Relaxed surfaces of Ta3O6N (Cm)

Miller indices refer to the conventional cell with roughly a = 20.8 Å, b = 3.9 Å, c = 11.9 Å, beta = 120.0°. A slab's termination, or an adsorbate's site, needn't be the most stable one. Unless it was free, the lattice is the bulk crystal's, which may come from another functional.

A (110) slab with H2O added as an adsorbate (H2N12O73Ta36), relaxed in r2SCAN with the first 41 atoms held:
123
Lattice="11.389 0 0 -2.731 19.2188 0 0 0 22.4374" pbc="T T F"
O 2.691 14.982 6.071
O 4.408 9.406 6.536
O -2.64 19.025 6.531
O 5.616 6.966 6.761
O -1.439 16.587 6.756
O 1.91 8.312 6.885
O 6.262 17.946 6.868
Ta 8.152 17.2 7.046
O 8.02 1.357 7.113
O 2.999 5.753 7.06
Ta 3.816 7.587 7.054
O 0.946 10.927 7.096
O 7.348 15.366 7.055
O 5.431 0.291 7.262
O 9.758 9.871 7.267
N 4.081 3.092 7.46
Ta 0.287 9.13 7.454
N 8.445 12.682 7.467
Ta 4.622 18.72 7.454
O 1.727 2.096 7.634
O -0.551 7.353 7.634
O 6.097 11.671 7.632
Ta 2.331 4.117 7.729
O 0.452 4.639 7.749
Ta 6.662 13.738 7.716
O 3.823 17.023 7.707
O 4.848 14.218 7.781
Ta 3.009 15.175 7.751
Ta 3.862 1.095 7.877
Ta 8.192 10.714 7.879
Ta 0.66 0.558 8.148
O 8.262 6.461 8.191
N 6.882 9.187 8.17
Ta 4.992 10.163 8.152
N -0.18 18.822 8.17
Ta 10.155 5.624 8.274
O 1.194 16.121 8.253
O 9.178 3.832 8.463
Ta 6.585 7.2 8.483
O 2.118 13.442 8.463
Ta -0.475 16.809 8.483
O 10.38 1.362 8.611
O 3.319 10.968 8.582
Ta 8.604 2.115 8.696
Ta 1.558 11.756 8.676
N 4.326 8.068 8.786
N 8.669 17.681 8.788
O 5.656 5.389 8.876
O -1.385 15.006 8.872
O 6.711 2.756 8.993
O -0.34 12.345 8.995
Ta 5.138 3.66 9.107
Ta 9.48 13.273 9.097
O 4.97 19.178 9.248
O 0.627 9.533 9.25
O 2.794 4.256 9.534
O 7.19 13.858 9.521
O 4.187 1.538 9.657
O 8.536 11.151 9.66
O 10.532 5.845 9.973
O 3.367 15.425 9.97
O 0.817 0.531 10.281
O 5.172 10.167 10.254
O 6.339 7.433 10.447
O -0.64 17.001 10.47
O 8.631 1.902 10.72
O 1.655 11.612 10.701
Ta 4.193 7.955 10.837
Ta 8.468 17.592 10.821
O 2.605 8.885 10.948
O 6.864 18.435 10.962
N 4.968 3.616 11.14
O 3.572 6.249 11.13
N 9.327 13.26 11.142
O 7.946 15.86 11.089
O 5.968 0.549 11.37
Ta 0.749 9.414 11.35
O -1.026 10.216 11.392
Ta 5.013 19.013 11.386
Ta 7.12 14.134 11.638
Ta 2.769 4.525 11.682
O 8.788 6.927 11.709
Ta 3.509 15.58 11.698
Ta 4.355 1.427 11.791
O 2.472 2.505 11.808
O 0.183 7.748 11.807
Ta 8.725 11.061 11.763
O 6.83 12.146 11.795
O 5.412 14.769 11.923
O 4.453 17.33 11.922
Ta 5.533 10.457 12.023
Ta 1.177 0.84 12.052
O 9.88 4.171 12.075
O 1.082 5.137 12.065
Ta -0.828 6.014 12.143
O 1.78 16.546 12.12
Ta 7.13 7.578 12.248
Ta -0.016 17.186 12.215
N 7.513 9.64 12.277
N 0.419 19.211 12.346
Ta 9.124 2.482 12.407
Ta 2.089 12.106 12.419
O 2.853 13.894 12.36
N 5.131 8.607 12.457
N -1.949 18.183 12.455
O 10.986 1.736 12.708
O 3.959 11.399 12.666
Ta 5.661 4.046 12.822
O 6.323 5.886 12.828
Ta -1.401 13.67 12.838
O 8.348 0.662 12.915
O 1.347 10.331 12.904
O 7.491 3.3 13.026
O 0.43 12.947 12.986
O -0.735 15.561 12.981
O 8.099 14.266 13.238
O 3.782 4.619 13.261
O 4.978 2.231 13.364
O 9.313 11.885 13.373
O 10.21 6.32 13.854
H 8.954 7.031 14.187
O 8.06 7.582 14.224
H 8.304 8.463 14.528

A (110) slab with NH3 added as an adsorbate (H3N13O72Ta36), relaxed in r2SCAN with the first 35 atoms held:
124
Lattice="11.389 0 0 -2.731 19.2188 0 0 0 22.4374" pbc="T T F"
O -0.429 6.267 6.071
O 4.956 2.228 6.536
O 9.298 11.846 6.538
O 3.724 4.64 6.749
O 8.06 14.263 6.754
O 7.442 3.289 6.908
O 0.405 12.921 6.92
Ta 5.563 4.069 7.042
O 6.318 5.903 7
Ta -1.489 13.679 7.05
O -0.72 15.512 7.001
O 8.421 0.644 7.1
O 1.375 10.294 7.084
O 11.035 1.717 7.201
O 3.97 11.368 7.204
Ta 9.105 2.492 7.44
Ta 2.053 12.083 7.439
N 5.137 8.539 7.467
N -1.887 18.128 7.465
N 7.528 9.588 7.592
O 2.868 13.874 7.642
N 0.491 19.178 7.593
O 9.896 4.191 7.707
Ta 7.078 7.561 7.713
Ta 0.005 17.186 7.72
Ta 1.201 0.829 7.844
Ta -0.696 6.035 7.755
O 8.828 6.954 7.845
Ta 5.523 10.423 7.839
O 1.83 16.56 7.788
O 2.484 2.44 8.186
O 1.106 5.079 8.226
O 6.813 12.077 8.183
O 5.431 14.746 8.17
Ta 3.544 15.598 8.267
O 4.53 17.248 7.805
Ta 4.4 1.378 8.11
Ta 8.726 11.007 8.114
O 0.236 7.731 8.289
Ta 2.791 4.468 8.366
Ta 7.123 14.073 8.387
O 6.016 0.478 8.462
O -1.021 10.179 8.51
Ta 5.035 18.875 8.493
Ta 0.756 9.419 8.622
N 5.004 3.629 8.775
O 3.611 6.232 8.84
N 9.353 13.225 8.774
O 7.996 15.82 8.862
O 6.906 18.372 8.944
O 2.632 8.879 9.011
Ta 4.2 7.945 9.1
Ta 8.531 17.546 9.095
O 8.767 2.094 9.242
O 1.677 11.671 9.225
O 6.46 7.404 9.508
O -0.545 17.001 9.517
O 0.838 0.503 9.621
O 5.167 10.117 9.628
O 10.417 5.873 9.995
O 3.326 15.574 10.01
O 4.248 1.492 10.194
O 8.539 11.078 10.189
O 2.892 4.266 10.394
O 7.314 13.811 10.387
O 4.871 18.924 10.501
O 0.629 9.534 10.65
Ta 5.213 3.669 10.804
Ta 9.476 13.281 10.825
O 6.823 2.826 10.919
O -0.336 12.328 10.941
O 5.685 5.396 11.098
N 4.35 8.038 11.142
O -1.348 14.991 11.127
N 8.68 17.698 11.122
O 10.471 1.501 11.303
Ta 8.735 2.311 11.272
O 3.297 10.969 11.344
Ta 1.554 11.801 11.288
Ta 6.609 7.183 11.624
Ta 0.692 0.543 11.749
Ta 10.212 5.686 11.721
Ta 4.98 10.133 11.731
O 2.104 13.471 11.69
Ta -0.447 16.77 11.659
N 6.859 9.153 11.817
N -0.179 18.789 11.809
Ta 3.877 1.07 11.949
O 9.238 3.947 11.937
O 8.299 6.482 11.881
Ta 8.191 10.666 11.943
O 4.863 14.257 11.851
O 1.195 16.07 12.025
Ta 2.351 4.118 12.145
O 6.077 11.654 12.137
O 1.784 2.082 12.223
O 0.503 4.668 12.164
Ta 6.626 13.732 12.206
Ta 3.095 15.161 12.245
O 3.767 16.991 12.345
Ta 4.573 18.678 12.283
N 4.12 3.034 12.405
Ta 0.265 9.109 12.396
N 8.431 12.598 12.427
O -0.547 7.333 12.46
O 5.461 0.287 12.563
O 9.761 9.838 12.574
O 8.078 1.274 12.672
Ta 3.747 7.595 12.844
O 7.343 15.378 12.804
Ta 8.044 17.241 12.811
O 3.03 5.715 12.889
O 0.947 10.882 12.859
O 1.893 8.289 13.004
O 6.215 17.928 12.967
O 5.585 6.984 13.232
O -1.509 16.628 13.239
O 4.378 9.396 13.369
O -2.696 19.046 13.35
O 3.228 14.776 13.945
N 5.859 13.493 14.353
H 4.922 13.936 14.368
H 5.74 12.536 14.664
H 6.436 13.963 15.042

A (110) slab with NH3 added as an adsorbate (H3N13O72Ta36), relaxed in r2SCAN with the first 35 atoms held:
124
Lattice="11.389 0 0 -2.731 19.2188 0 0 0 22.4374" pbc="T T F"
O -0.429 6.267 6.071
O 4.956 2.228 6.536
O 9.298 11.846 6.538
O 3.724 4.64 6.749
O 8.06 14.263 6.754
O 7.442 3.289 6.908
O 0.405 12.921 6.92
Ta 5.563 4.069 7.042
O 6.318 5.903 7
Ta -1.489 13.679 7.05
O -0.72 15.512 7.001
O 8.421 0.644 7.1
O 1.375 10.294 7.084
O 11.035 1.717 7.201
O 3.97 11.368 7.204
Ta 9.105 2.492 7.44
Ta 2.053 12.083 7.439
N 5.137 8.539 7.467
N -1.887 18.128 7.465
N 7.528 9.588 7.592
O 2.868 13.874 7.642
N 0.491 19.178 7.593
O 9.896 4.191 7.707
Ta 7.078 7.561 7.713
Ta 0.005 17.186 7.72
Ta 1.201 0.829 7.844
Ta -0.696 6.035 7.755
O 8.828 6.954 7.845
Ta 5.523 10.423 7.839
O 1.83 16.56 7.788
O 2.484 2.44 8.186
O 1.106 5.079 8.226
O 6.813 12.077 8.183
O 5.431 14.746 8.17
Ta 3.544 15.598 8.267
Ta 4.397 1.386 8.111
Ta 8.726 11 8.114
O 4.525 17.317 8.128
O 0.24 7.729 8.287
Ta 2.79 4.467 8.365
Ta 7.117 14.08 8.362
O 6.021 0.539 8.522
O -1.019 10.181 8.506
Ta 0.761 9.414 8.623
Ta 5.077 19.019 8.627
N 5.004 3.638 8.778
O 3.608 6.234 8.846
N 9.333 13.232 8.778
O 7.979 15.819 8.856
O 2.637 8.883 9.011
O 6.941 18.409 8.992
Ta 4.203 7.944 9.101
Ta 8.538 17.545 9.099
O 8.734 2.059 9.217
O 1.705 11.688 9.238
O 6.459 7.398 9.509
O -0.549 16.993 9.507
O 0.84 0.492 9.625
O 5.189 10.12 9.634
O 10.4 5.834 9.983
O 3.285 15.368 9.984
O 4.209 1.528 10.184
O 8.549 11.073 10.196
O 2.878 4.258 10.395
O 7.231 13.85 10.383
O 7.766 0.097 10.638
O 0.614 9.489 10.642
Ta 5.184 3.658 10.81
Ta -1.849 13.254 10.813
O -0.273 12.341 10.939
O 6.775 2.797 10.968
O 5.668 5.389 11.1
N 4.354 8.044 11.144
O -1.338 14.972 11.107
N 8.714 17.637 11.13
O 10.414 1.387 11.324
Ta 8.648 2.155 11.319
O 3.351 10.99 11.341
Ta 1.614 11.813 11.339
Ta 6.603 7.157 11.621
Ta -0.433 16.778 11.625
Ta 10.178 5.607 11.699
Ta 0.667 0.52 11.758
O 9.226 3.857 11.828
N 6.874 9.141 11.814
Ta 5.007 10.12 11.76
N -0.188 18.776 11.8
Ta 3.858 1.059 11.931
O 8.28 6.438 11.889
O 2.146 13.452 11.895
O 1.233 16.097 11.904
O 3.892 17.008 11.931
Ta 8.197 10.654 11.952
Ta 2.333 4.103 12.145
Ta 6.681 13.702 12.143
O 1.733 2.071 12.218
O 0.478 4.643 12.179
O 6.119 11.643 12.225
O 4.864 14.194 12.156
Ta 3.107 15.229 12.237
N 4.084 3.023 12.419
O -0.566 7.3 12.411
Ta 0.25 9.057 12.381
N 8.458 12.606 12.406
Ta 4.607 18.659 12.408
O 5.423 0.259 12.503
O 9.765 9.834 12.587
Ta 3.739 7.58 12.838
O 0.971 10.849 12.839
Ta 8.1 17.168 12.824
O 8.068 1.293 12.866
O 3.016 5.708 12.876
O 7.385 15.295 12.874
O 6.272 17.86 12.944
O 1.885 8.265 13.002
O 5.578 6.971 13.23
O -1.449 16.582 13.234
O 4.375 9.379 13.373
O -2.674 18.981 13.367
O 3.064 15.42 13.971
H 3.659 17.195 14.553
N 4.016 18.165 14.565
H 3.283 18.763 14.927
H 4.799 18.202 15.208

A (110) slab with NH3 added as an adsorbate (H3N13O72Ta36), relaxed in r2SCAN with the first 35 atoms held:
124
Lattice="11.389 0 0 -2.731 19.2188 0 0 0 22.4374" pbc="T T F"
O -0.429 6.267 6.071
O 4.956 2.228 6.536
O 9.298 11.846 6.538
O 3.724 4.64 6.749
O 8.06 14.263 6.754
O 7.442 3.289 6.908
O 0.405 12.921 6.92
Ta 5.563 4.069 7.042
O 6.318 5.903 7
Ta -1.489 13.679 7.05
O -0.72 15.512 7.001
O 8.421 0.644 7.1
O 1.375 10.294 7.084
O 11.035 1.717 7.201
O 3.97 11.368 7.204
Ta 9.105 2.492 7.44
Ta 2.053 12.083 7.439
N 5.137 8.539 7.467
N -1.887 18.128 7.465
N 7.528 9.588 7.592
O 2.868 13.874 7.642
N 0.491 19.178 7.593
O 9.896 4.191 7.707
Ta 7.078 7.561 7.713
Ta 0.005 17.186 7.72
Ta 1.201 0.829 7.844
Ta -0.696 6.035 7.755
O 8.828 6.954 7.845
Ta 5.523 10.423 7.839
O 1.83 16.56 7.788
O 2.484 2.44 8.186
O 1.106 5.079 8.226
O 6.813 12.077 8.183
O 5.431 14.746 8.17
Ta 3.544 15.598 8.267
O 4.527 17.253 7.812
Ta 4.399 1.39 8.139
Ta 8.727 11.001 8.115
O 0.238 7.733 8.288
Ta 2.792 4.467 8.363
Ta 7.115 14.075 8.362
O 6.015 0.483 8.491
O -1.019 10.184 8.513
Ta 5.032 18.882 8.495
Ta 0.762 9.417 8.623
N 5.003 3.637 8.773
O 3.609 6.237 8.838
N 9.332 13.231 8.779
O 7.993 15.805 8.859
O 6.909 18.361 8.924
O 2.636 8.885 9.014
Ta 4.203 7.944 9.101
Ta 8.526 17.538 9.089
O 8.759 2.094 9.24
O 1.69 11.669 9.228
O 6.456 7.395 9.506
O -0.557 16.983 9.505
O 0.822 0.49 9.615
O 5.187 10.124 9.633
O 10.419 5.866 9.993
O 3.377 15.538 10.012
O 4.241 1.55 10.227
O 8.542 11.082 10.196
O 2.888 4.266 10.388
O 7.217 13.852 10.386
O 4.937 18.941 10.507
O 0.63 9.521 10.651
Ta 5.189 3.622 10.807
Ta -1.856 13.251 10.816
O 6.808 2.792 10.938
O -0.294 12.322 10.939
O 5.678 5.365 11.093
N 4.354 8.036 11.143
O -1.334 14.971 11.114
N 8.677 17.657 11.119
O 10.428 1.425 11.296
Ta 8.713 2.281 11.278
O 3.337 10.958 11.341
Ta 1.609 11.786 11.301
Ta 6.6 7.141 11.615
Ta -0.432 16.77 11.615
Ta 0.689 0.546 11.724
Ta 10.215 5.67 11.719
O 2.147 13.451 11.723
N -0.174 18.783 11.741
N 6.872 9.137 11.806
Ta 5.016 10.118 11.762
O 9.245 3.919 11.914
O 8.288 6.452 11.884
O 1.222 16.095 11.934
Ta 3.884 1.025 12.038
Ta 8.19 10.655 11.951
Ta 2.353 4.11 12.137
O 1.711 2.101 12.206
O 0.493 4.677 12.179
O 6.118 11.645 12.215
Ta 6.682 13.72 12.152
O 4.865 14.186 12.203
Ta 3.07 15.161 12.348
Ta 4.632 18.652 12.283
N 4.091 3.042 12.423
O -0.562 7.336 12.449
Ta 0.267 9.1 12.396
N 8.449 12.611 12.41
O 3.842 16.963 12.363
O 5.508 0.241 12.511
O 9.764 9.847 12.582
O 8.075 1.263 12.711
Ta 3.744 7.582 12.84
O 7.389 15.333 12.846
Ta 8.088 17.208 12.822
O 3.023 5.715 12.886
O 0.967 10.871 12.855
O 1.893 8.28 13
O 6.275 17.922 12.985
O 5.584 6.963 13.226
O -1.453 16.622 13.228
O 4.389 9.376 13.377
O -2.628 19.027 13.352
O 2.834 14.971 14.041
N 3.383 0.789 14.299
H 2.385 0.801 14.49
H 1.004 19.11 14.618
H 3.827 1.514 14.854

A (110) slab with NH3 added as an adsorbate (H3N13O72Ta36), relaxed in r2SCAN with the first 35 atoms held:
124
Lattice="11.389 0 0 -2.731 19.2188 0 0 0 22.4374" pbc="T T F"
O -0.429 6.267 6.071
O 4.956 2.228 6.536
O 9.298 11.846 6.538
O 3.724 4.64 6.749
O 8.06 14.263 6.754
O 7.442 3.289 6.908
O 0.405 12.921 6.92
Ta 5.563 4.069 7.042
O 6.318 5.903 7
Ta -1.489 13.679 7.05
O -0.72 15.512 7.001
O 8.421 0.644 7.1
O 1.375 10.294 7.084
O 11.035 1.717 7.201
O 3.97 11.368 7.204
Ta 9.105 2.492 7.44
Ta 2.053 12.083 7.439
N 5.137 8.539 7.467
N -1.887 18.128 7.465
N 7.528 9.588 7.592
O 2.868 13.874 7.642
N 0.491 19.178 7.593
O 9.896 4.191 7.707
Ta 7.078 7.561 7.713
Ta 0.005 17.186 7.72
Ta 1.201 0.829 7.844
Ta -0.696 6.035 7.755
O 8.828 6.954 7.845
Ta 5.523 10.423 7.839
O 1.83 16.56 7.788
O 2.484 2.44 8.186
O 1.106 5.079 8.226
O 6.813 12.077 8.183
O 5.431 14.746 8.17
Ta 3.544 15.598 8.267
O 4.535 17.24 7.773
Ta 4.403 1.376 8.109
Ta 8.724 11.003 8.112
O 0.218 7.741 8.332
Ta 2.791 4.468 8.366
Ta 7.115 14.076 8.36
O 6.017 0.472 8.453
O -1.023 10.191 8.517
Ta 5.031 18.858 8.483
Ta 0.758 9.433 8.658
N 5.006 3.628 8.775
O 3.614 6.228 8.846
N 9.331 13.242 8.778
O 7.987 15.816 8.859
O 6.907 18.374 8.941
O 2.638 8.876 9.016
Ta 4.202 7.943 9.099
Ta 8.528 17.544 9.093
O 8.771 2.093 9.247
O 1.683 11.667 9.22
O 6.47 7.395 9.506
O -0.554 17 9.51
O 0.835 0.494 9.62
O 5.188 10.118 9.633
O 10.418 5.818 9.989
O 3.38 15.556 10.013
O 4.257 1.489 10.189
O 8.527 11.115 10.178
O 2.892 4.256 10.396
O 7.21 13.855 10.383
O 4.843 18.847 10.483
O 0.65 9.599 10.684
Ta 5.22 3.658 10.801
Ta -1.869 13.265 10.815
O 6.831 2.822 10.918
O -0.306 12.344 10.952
O 5.696 5.386 11.095
N 4.382 8.024 11.137
O -1.359 14.989 11.106
N 8.68 17.677 11.123
O 10.479 1.496 11.305
Ta 8.742 2.302 11.275
O 3.339 10.952 11.335
Ta 1.587 11.761 11.289
Ta 6.631 7.171 11.606
Ta -0.451 16.771 11.639
Ta 10.223 5.659 11.716
O 2.14 13.439 11.68
Ta 0.69 0.526 11.754
N 6.876 9.147 11.801
Ta 5.002 10.124 11.759
N -0.179 18.785 11.798
Ta 3.885 1.054 11.943
O 8.318 6.471 11.873
Ta 8.181 10.672 11.93
O 1.192 16.071 11.948
O 9.242 3.934 11.963
Ta 2.362 4.094 12.147
Ta 6.663 13.721 12.146
O 1.782 2.07 12.228
O 0.512 4.66 12.182
O 6.097 11.649 12.218
O 4.847 14.186 12.191
Ta 4.571 18.628 12.274
N 4.129 3.019 12.403
O -0.538 7.327 12.434
N 8.436 12.62 12.414
Ta 3.036 15.129 12.352
O 3.783 16.949 12.406
O 5.463 0.263 12.547
Ta 0.285 9.088 12.482
O 9.745 9.86 12.527
O 8.078 1.239 12.645
Ta 3.784 7.556 12.83
O 7.362 15.331 12.847
Ta 8.053 17.207 12.817
O 3.054 5.686 12.9
O 0.999 10.9 12.873
O 6.231 17.903 12.945
O 1.939 8.25 12.968
O 5.626 6.965 13.226
O -1.495 16.61 13.231
O 4.395 9.36 13.377
O -2.691 19.019 13.353
O 2.805 14.882 14.039
N -0.077 9.256 14.749
H -0.619 10.099 14.905
H -0.569 8.474 15.166
H 0.812 9.371 15.222

A (110) slab with NH3 added as an adsorbate (H3N13O72Ta36), relaxed in r2SCAN with the first 41 atoms held:
124
Lattice="11.389 0 0 -2.731 19.2188 0 0 0 22.4374" pbc="T T F"
O 2.691 14.982 6.071
O 4.408 9.406 6.536
O -2.64 19.025 6.531
O 5.616 6.966 6.761
O -1.439 16.587 6.756
O 1.91 8.312 6.885
O 6.262 17.946 6.868
Ta 8.152 17.2 7.046
O 8.02 1.357 7.113
O 2.999 5.753 7.06
Ta 3.816 7.587 7.054
O 0.946 10.927 7.096
O 7.348 15.366 7.055
O 5.431 0.291 7.262
O 9.758 9.871 7.267
N 4.081 3.092 7.46
Ta 0.287 9.13 7.454
N 8.445 12.682 7.467
Ta 4.622 18.72 7.454
O 1.727 2.096 7.634
O -0.551 7.353 7.634
O 6.097 11.671 7.632
Ta 2.331 4.117 7.729
O 0.452 4.639 7.749
Ta 6.662 13.738 7.716
O 3.823 17.023 7.707
O 4.848 14.218 7.781
Ta 3.009 15.175 7.751
Ta 3.862 1.095 7.877
Ta 8.192 10.714 7.879
Ta 0.66 0.558 8.148
O 8.262 6.461 8.191
N 6.882 9.187 8.17
Ta 4.992 10.163 8.152
N -0.18 18.822 8.17
Ta 10.155 5.624 8.274
O 1.194 16.121 8.253
O 9.178 3.832 8.463
Ta 6.585 7.2 8.483
O 2.118 13.442 8.463
Ta -0.475 16.809 8.483
O 10.38 1.364 8.611
O 3.317 10.971 8.577
Ta 8.602 2.112 8.696
Ta 1.56 11.755 8.675
N 4.318 8.076 8.782
N 8.668 17.683 8.787
O 5.653 5.376 8.852
O -1.383 15.007 8.87
O 6.716 2.75 8.996
O -0.338 12.346 8.993
Ta 5.14 3.655 9.105
Ta 9.482 13.273 9.094
O 0.635 9.524 9.249
O 4.975 19.183 9.248
O 2.788 4.253 9.533
O 7.194 13.858 9.521
O 4.187 1.528 9.655
O 8.55 11.155 9.658
O 10.534 5.846 9.988
O 3.378 15.428 9.966
O 5.187 10.191 10.24
O 0.816 0.53 10.281
O 6.314 7.414 10.435
O -0.641 17.001 10.47
O 8.638 1.915 10.722
O 1.658 11.596 10.7
Ta 4.242 7.922 10.829
Ta 8.471 17.592 10.821
O 2.638 8.871 10.946
O 6.865 18.436 10.961
N 4.958 3.604 11.134
O 3.578 6.233 11.131
N 9.338 13.257 11.14
O 7.953 15.86 11.086
Ta 0.797 9.401 11.344
O 5.973 0.545 11.367
O -0.991 10.209 11.394
Ta 5.015 19.011 11.384
Ta 7.126 14.132 11.64
Ta 2.762 4.519 11.675
Ta 8.767 11.061 11.75
Ta 3.516 15.578 11.696
Ta 4.355 1.422 11.79
O 2.469 2.496 11.805
O 8.835 6.921 11.79
O 0.202 7.73 11.786
O 6.842 12.153 11.799
O 5.419 14.773 11.926
O 4.459 17.333 11.925
O 1.069 5.131 12.032
Ta 5.551 10.472 12.005
Ta 1.176 0.838 12.054
O 9.883 4.193 12.083
Ta 10.53 6.03 12.063
O 1.787 16.547 12.115
N 7.539 9.65 12.236
Ta -0.011 17.185 12.214
O 2.861 13.892 12.348
N 0.416 19.208 12.349
Ta 9.121 2.481 12.412
Ta 7.123 7.632 12.382
N 5.151 8.619 12.448
Ta 2.099 12.102 12.415
N -1.95 18.183 12.456
O 10.985 1.745 12.71
O 3.974 11.405 12.652
Ta 5.653 4.044 12.814
O 6.297 5.862 12.809
Ta -1.392 13.669 12.838
O 8.356 0.669 12.913
O 1.374 10.321 12.903
O 7.496 3.298 13.037
O 0.444 12.946 12.984
O -0.724 15.563 12.987
O 8.111 14.271 13.236
O 3.771 4.602 13.259
O 4.978 2.217 13.363
O 9.332 11.889 13.371
O 10.345 6.291 13.913
H 9.576 6.758 14.297
N 7.636 7.675 14.333
H 7.918 8.517 14.815
H 7.272 7.004 14.997

A (110) slab with NH3 added as an adsorbate (H3N13O72Ta36), relaxed in r2SCAN with the first 41 atoms held:
124
Lattice="11.389 0 0 -2.731 19.2188 0 0 0 22.4374" pbc="T T F"
O 2.691 14.982 6.071
O 4.408 9.406 6.536
O -2.64 19.025 6.531
O 5.616 6.966 6.761
O -1.439 16.587 6.756
O 1.91 8.312 6.885
O 6.262 17.946 6.868
Ta 8.152 17.2 7.046
O 8.02 1.357 7.113
O 2.999 5.753 7.06
Ta 3.816 7.587 7.054
O 0.946 10.927 7.096
O 7.348 15.366 7.055
O 5.431 0.291 7.262
O 9.758 9.871 7.267
N 4.081 3.092 7.46
Ta 0.287 9.13 7.454
N 8.445 12.682 7.467
Ta 4.622 18.72 7.454
O 1.727 2.096 7.634
O -0.551 7.353 7.634
O 6.097 11.671 7.632
Ta 2.331 4.117 7.729
O 0.452 4.639 7.749
Ta 6.662 13.738 7.716
O 3.823 17.023 7.707
O 4.848 14.218 7.781
Ta 3.009 15.175 7.751
Ta 3.862 1.095 7.877
Ta 8.192 10.714 7.879
Ta 0.66 0.558 8.148
O 8.262 6.461 8.191
N 6.882 9.187 8.17
Ta 4.992 10.163 8.152
N -0.18 18.822 8.17
Ta 10.155 5.624 8.274
O 1.194 16.121 8.253
O 9.178 3.832 8.463
Ta 6.585 7.2 8.483
O 2.118 13.442 8.463
Ta -0.475 16.809 8.483
O 10.382 1.361 8.613
O 3.319 10.969 8.582
Ta 8.605 2.116 8.695
Ta 1.558 11.755 8.675
N 4.327 8.069 8.787
N 8.67 17.681 8.788
O 5.658 5.389 8.872
O -1.385 15.006 8.872
O 6.712 2.754 8.99
O -0.34 12.346 8.995
Ta 5.14 3.66 9.103
Ta 9.48 13.273 9.096
O 4.972 19.175 9.247
O 0.627 9.534 9.252
O 2.804 4.256 9.533
O 7.19 13.858 9.521
O 4.187 1.537 9.657
O 8.537 11.153 9.66
O 10.509 5.854 9.973
O 3.368 15.424 9.971
O 0.82 0.529 10.281
O 5.171 10.166 10.252
O 6.34 7.423 10.449
O -0.64 17 10.471
O 8.629 1.899 10.72
O 1.657 11.619 10.701
Ta 4.194 7.959 10.837
Ta 8.471 17.593 10.82
O 2.605 8.885 10.947
O 6.867 18.435 10.962
N 4.974 3.614 11.136
O 3.583 6.251 11.133
N 9.328 13.259 11.142
O 7.949 15.86 11.089
O 5.969 0.543 11.366
Ta 0.75 9.414 11.355
O -1.023 10.218 11.393
Ta 5.017 19.014 11.386
Ta 7.12 14.136 11.637
Ta 2.788 4.518 11.673
Ta 3.51 15.583 11.699
Ta 4.358 1.421 11.789
O 2.479 2.499 11.806
O 0.193 7.755 11.829
Ta 8.73 11.064 11.761
O 6.829 12.148 11.795
O 8.815 6.965 11.856
O 5.413 14.77 11.924
O 4.457 17.329 11.923
O 1.103 5.123 12.043
Ta 5.532 10.465 12.019
Ta 1.18 0.84 12.052
O 9.874 4.171 12.071
O 1.781 16.547 12.121
Ta -0.788 6.005 12.201
Ta -0.015 17.186 12.215
Ta 7.122 7.594 12.251
N 7.512 9.644 12.266
N 0.422 19.208 12.349
Ta 9.13 2.486 12.404
Ta 2.089 12.111 12.419
O 2.855 13.899 12.367
N 5.125 8.617 12.463
N -1.947 18.184 12.456
O 10.99 1.737 12.707
O 3.962 11.407 12.666
Ta 5.668 4.04 12.818
O 6.32 5.882 12.845
Ta -1.402 13.672 12.838
O 8.35 0.661 12.915
O 1.352 10.337 12.905
O 7.497 3.298 13.038
O 0.43 12.95 12.987
O -0.735 15.561 12.984
O 8.099 14.268 13.238
O 3.794 4.613 13.262
O 4.984 2.226 13.362
O 9.313 11.887 13.374
O 10.396 6.205 13.923
H 8.73 7.085 14.42
N 7.848 7.627 14.414
H 8.068 8.557 14.754
H 7.21 7.193 15.07
